Relaxed surfaces of Ni3IrGe4 (Pm)

Miller indices refer to the conventional cell with roughly a = 5.3 Å, b = 3.5 Å, c = 5.9 Å, beta = 90.2°. A slab's termination, or an adsorbate's site, needn't be the most stable one. Unless it was free, the lattice is the bulk crystal's, which may come from another functional.

A (001) slab (12 Ge, 3 Ir and 9 Ni atoms), relaxed in r2SCAN+rVV10 with the first 11 atoms held:
24
Lattice="3.4663 0 0 0 5.3443 0 0 0 31.224" pbc="T T F"
Ge 1.733 5.051 12.161
Ge 0 2.984 13.111
Ni 1.733 1.376 13.765
Ni 1.733 4.015 14.402
Ge 0 0.33 15.003
Ge 1.733 2.309 16.041
Ir 0 3.991 16.711
Ni 0 1.31 17.4
Ge 1.733 5.048 18.113
Ge 0 2.98 19.063
Ni 1.733 1.373 19.716
Ge 0 2.974 7.304
Ni 1.733 1.445 7.959
Ni 1.733 3.972 8.499
Ge 0 0.243 8.906
Ge 1.733 2.288 10.14
Ir 0 3.991 10.751
Ni 0 1.307 11.463
Ni 1.733 4.022 20.339
Ge 0 0.295 20.955
Ge 1.733 2.364 22.032
Ir 0 4.027 22.739
Ni 0 1.307 23.172
Ge 1.733 5.177 23.981

A (011) slab (16 Ge, 4 Ir and 12 Ni atoms), relaxed in r2SCAN+rVV10 with the first 12 atoms held:
32
Lattice="5.3443 0 0 -0.0035 6.8873 0 0 0 25.3493" pbc="T T F"
Ni 1.376 0.149 11.03
Ir 3.991 3.566 11.015
Ni 4.015 0.699 11.351
Ni 1.31 4.162 11.362
Ge 2.309 2.115 12.175
Ge 2.98 5.599 12.199
Ge 0.33 0.346 13.151
Ge 5.048 3.906 13.218
Ir 3.991 1.822 14.01
Ni 1.373 5.291 14.025
Ni 4.012 5.842 14.346
Ni 1.31 2.417 14.357
Ge 0.405 3.762 7.238
Ge 5.006 0.362 7.372
Ni 1.325 1.767 8.149
Ir 4.036 5.181 8.149
Ni 4.083 2.356 8.367
Ni 1.313 5.811 8.414
Ge 2.97 0.398 9.132
Ge 2.306 3.743 9.106
Ge 0.31 2.074 10.188
Ge 5.079 5.637 10.261
Ge 2.312 0.361 15.105
Ge 2.952 3.868 15.128
Ge 0.335 5.585 16.239
Ge 5.034 2.277 16.288
Ir 3.907 0.153 16.951
Ni 1.421 3.629 16.953
Ni 1.283 0.788 17.137
Ni 3.948 4.257 17.181
Ge 2.981 2.218 18.009
Ge 2.272 5.67 18.144

A (10-1) slab (12 Ge, 3 Ir and 9 Ni atoms), relaxed in r2SCAN+rVV10 with the first 10 atoms held:
24
Lattice="3.4663 0 0 0 7.9964 0 0 0 25.473" pbc="T T F"
Ge 0 2.406 10.358
Ge 1.733 0.312 11.137
Ge 1.733 4.937 11.792
Ir 0 6.686 11.942
Ni 1.733 2.628 11.964
Ni 1.733 0.392 13.502
Ni 0 4.395 13.464
Ge 0 2.041 13.596
Ge 0 6.833 14.336
Ge 1.733 4.739 15.115
Ge 1.733 4.101 7.24
Ge 1.733 0.57 7.832
Ir 0 2.367 7.976
Ni 1.733 6.274 8.209
Ni 0 0.004 9.501
Ni 1.733 3.943 9.589
Ge 0 5.622 9.609
Ge 1.733 1.343 15.778
Ir 0 3.105 15.902
Ni 1.733 7.023 15.958
Ni 0 0.716 17.26
Ni 1.733 4.727 17.442
Ge 0 6.383 17.607
Ge 0 3.001 18.314

A (111) slab (16 Ge, 4 Ir and 12 Ni atoms), relaxed in r2SCAN+rVV10 with the first 14 atoms held:
32
Lattice="6.37 0 0 1.8833 6.6248 0 0 0 24.5123" pbc="T T F"
Ge 7.064 5.677 10.607
Ir 5.235 4.031 10.781
Ge 6.647 2.095 10.853
Ge 2.88 3.193 10.97
Ni 4.312 1.313 11.085
Ge 4.386 6.386 11.319
Ni 0.212 0.094 12.127
Ni 7.469 4.013 12.385
Ge 5.178 4.399 13.219
Ir 3.349 2.754 13.393
Ge 4.76 0.817 13.466
Ge 0.994 1.915 13.583
Ni 2.426 0.035 13.697
Ge 2.5 5.108 13.932
Ge 0.49 0.235 7.927
Ni 4.584 6.314 7.882
Ge 2.167 3.397 8.225
Ge 4.7 4.072 8.182
Ir 6.958 5.215 8.296
Ni 6.295 2.452 8.535
Ge 4.386 1.064 8.63
Ni 2.089 1.375 9.544
Ni 3.009 5.256 9.74
Ni 6.545 5.451 14.762
Ni 5.571 2.697 14.913
Ge 3.301 3.08 15.88
Ir 1.371 1.557 15.98
Ni 2.609 5.486 16.174
Ge 5.506 0.635 16.289
Ge 4.898 6.527 16.318
Ge 7.203 3.884 16.549
Ni 4.982 4.341 16.677

A (101) slab (12 Ge, 3 Ir and 9 Ni atoms), relaxed in r2SCAN+rVV10 with the first 10 atoms held:
24
Lattice="3.4663 0 0 0 8.0011 0 0 0 25.3426" pbc="T T F"
Ge 0 1.601 10.232
Ge 1.733 3.69 11.135
Ge 1.733 6.972 11.688
Ni 1.733 1.331 11.862
Ni 0 5.295 11.854
Ni 1.733 3.613 13.449
Ir 0 7.599 13.387
Ge 0 1.993 13.498
Ge 0 5.173 14.207
Ge 1.733 7.262 15.11
Ge 1.733 7.953 7.181
Ge 1.733 3.261 7.735
Ni 0 1.56 7.925
Ni 1.733 5.702 8.042
Ir 0 4.018 9.374
Ge 0 6.443 9.424
Ni 1.733 0.055 9.551
Ni 0 0.886 15.734
Ge 1.733 2.578 15.72
Ni 1.733 4.953 15.859
Ir 0 3.211 17.26
Ni 1.733 7.262 17.375
Ge 0 5.6 17.611
Ge 0 0.875 18.095

A (10-2) slab (20 Ge, 5 Ir and 15 Ni atoms), relaxed in r2SCAN+rVV10 with the first 16 atoms held:
40
Lattice="3.4663 0 0 0 12.2307 0 0 0 28.0868" pbc="T T F"
Ni 1.733 1.116 11.772
Ge 1.733 3.354 12.361
Ni 1.733 10.731 12.5
Ge 1.733 6.756 12.838
Ge 0 8.989 12.782
Ge 0 0.029 13.125
Ir 0 4.96 13.072
Ni 0 2.298 13.766
Ni 1.733 8.677 14.373
Ge 1.733 10.916 14.961
Ni 1.733 6.062 15.1
Ge 1.733 2.087 15.439
Ge 0 4.32 15.383
Ir 0 0.291 15.672
Ge 0 7.591 15.726
Ni 0 9.859 16.366
Ge 1.733 0.552 7.395
Ge 1.733 4.072 7.739
Ir 0 2.212 7.92
Ni 0 11.799 8.717
Ni 1.733 5.74 9.374
Ge 1.733 8.012 9.648
Ni 1.733 3.146 9.949
Ge 0 1.461 10.198
Ge 1.733 11.321 10.217
Ir 0 9.543 10.43
Ge 0 4.723 10.523
Ni 0 6.983 11.218
Ni 1.733 3.995 16.958
Ge 1.733 6.212 17.566
Ni 1.733 1.469 17.696
Ge 1.733 9.596 17.929
Ge 0 12.073 18.085
Ir 0 7.85 18.246
Ge 0 2.918 18.433
Ni 0 5.185 18.788
Ni 1.733 11.289 19.493
Ni 1.733 8.591 20.134
Ge 0 6.852 20.555
Ge 0 9.992 20.556

A (210) slab (20 Ge, 5 Ir and 15 Ni atoms), relaxed in r2SCAN+rVV10 with the first 16 atoms held:
40
Lattice="5.9514 0 0 0.0031 8.7534 0 0 0 24.3921" pbc="T T F"
Ni 1.819 2.183 10.627
Ni 1.184 6.54 10.653
Ge 0.529 4.186 10.868
Ge 2.422 8.551 10.883
Ge 5.529 1.552 11.447
Ge 3.459 5.97 11.393
Ir 4.128 3.57 11.667
Ni 4.818 7.952 11.661
Ni 1.819 4.929 12.744
Ni 1.181 0.532 12.77
Ge 2.419 2.543 12.999
Ge 0.529 6.932 12.984
Ge 3.459 8.715 13.509
Ge 5.529 4.297 13.563
Ni 4.815 1.944 13.777
Ir 4.128 6.315 13.784
Ge 3.626 0.515 7.162
Ge 5.263 4.813 7.246
Ni 4.844 2.563 7.646
Ir 4.077 6.882 7.601
Ge 2.133 5.844 8.48
Ge 0.64 1.426 8.635
Ni 1.019 3.806 8.611
Ni 1.916 8.216 8.594
Ge 3.347 3.325 9.216
Ge 5.597 7.603 9.267
Ir 4.146 0.86 9.589
Ni 4.793 5.231 9.621
Ni 1.162 3.187 14.781
Ni 1.805 7.627 14.765
Ge 0.427 0.815 15.18
Ge 2.58 5.133 15.252
Ir 3.983 0.286 15.823
Ni 5.03 4.65 15.827
Ge 5.345 7.041 15.878
Ge 3.812 2.71 16.007
Ni 1.9 1.639 16.739
Ni 1.137 5.99 16.771
Ge 0.881 3.727 17.119
Ge 2.197 8.02 17.146
